Crystal record: La2OSe2 (Cmcm)

This crystal was derived from Y2SSe2 (Cmcm; itself a constructed crystal) by replacing Y by La, then replacing S by O.

How was it computed?
Structure relaxed by PBEsol in the program VASP. Also run on that structure: the hybrid HSE06 (VASP). Relaxed separately: the machine-learned potential SevenNet-l3i5+D3(BJ).

Computing times, on virtual CPUs of a shared Intel Xeon server
Method | k-points | One run
PBEsol (VASP) | 6×6×3 | 4.4 min on 4 CPUs
r2SCAN (VASP) | 6×6×3 | 5.1 min on 16 CPUs
HSE06 (VASP) | 4×4×2 | 12 min on 16 CPUs
Hartree-Fock (VASP) | 4×4×2 | 22 min on 16 CPUs
SevenNet-l3i5+D3(BJ) | n/a | under 1 s on 1 CPU
One run is the wall time to compute the 10-atom cell from scratch, at fixed geometry with those k-points, plus any analysis of its bands, orbitals and charges, which differs between methods.

A machine-learned potential finds that this structure, once disturbed, distorts and gains at least 15 meV per atom. Optical values are for the mean permittivity over polarisations, from direct transitions, broadened by 0.1 eV or more, and lack excitons, local fields and phonons. They have a k-mesh of their own (8×8×4), which can leave them a few per cent off. For HSE06 they come from the transitions of PBEsol, all moved by the difference between the direct gaps, which can jump by a few tenths of an eV where that gap changes its k-point or its bands. The onset of absorption is not the band gap. In tests on known crystals, it was typically 23% too low in PBEsol and 8% too low in r2SCAN, but 9% too high with the hybrid HSE06. In tests on transparent crystals, the index at 589 nm was typically 11% too high in PBEsol and 6% too high in r2SCAN, and 3 or 4% off with the hybrid HSE06.

Where are the atoms?
Orthorhombic, Cmcm (No. 63), with a = 4.066 Å, b = 13.063 Å, c = 9.007 Å
O 4c (0, 0.0954, 1/4)
Se 8f (0, 0.3503, 0.074)
La 4a (0, 0, 0), 4c (0, 0.7045, 1/4)

What does the calculation predict?
Band gap (eV): PBEsol gives 0.55, HSE06 gives 1.34
Formation energy (eV/atom): PBEsol gives −2.447, SevenNet-l3i5+D3(BJ) gives −2.489
Volume per atom (Å³): PBEsol gives 23.92, SevenNet-l3i5+D3(BJ) gives 24.11
Onset of strong absorption (10 per μm), in eV: PBEsol gives 2.46, HSE06 gives 3.01
Reflectance at 589 nm (%): PBEsol gives 30.1, HSE06 gives 23.7
Refractive index at 589 nm: PBEsol gives 3.41, HSE06 gives 2.90

In PBEsol the valence edge is mainly Se p; the conduction edge is mainly La d. Hartree-Fock typically makes a semiconductor's gap 5.9 eV too wide. Hartree-Fock in the program VASP disagrees on the band gap, giving 7.00 eV.

What is known of its stability?
At 0 K, SevenNet-l3i5+D3(BJ) finds it unstable, with imaginary vibration at the zone centre (down to 25i cm⁻¹).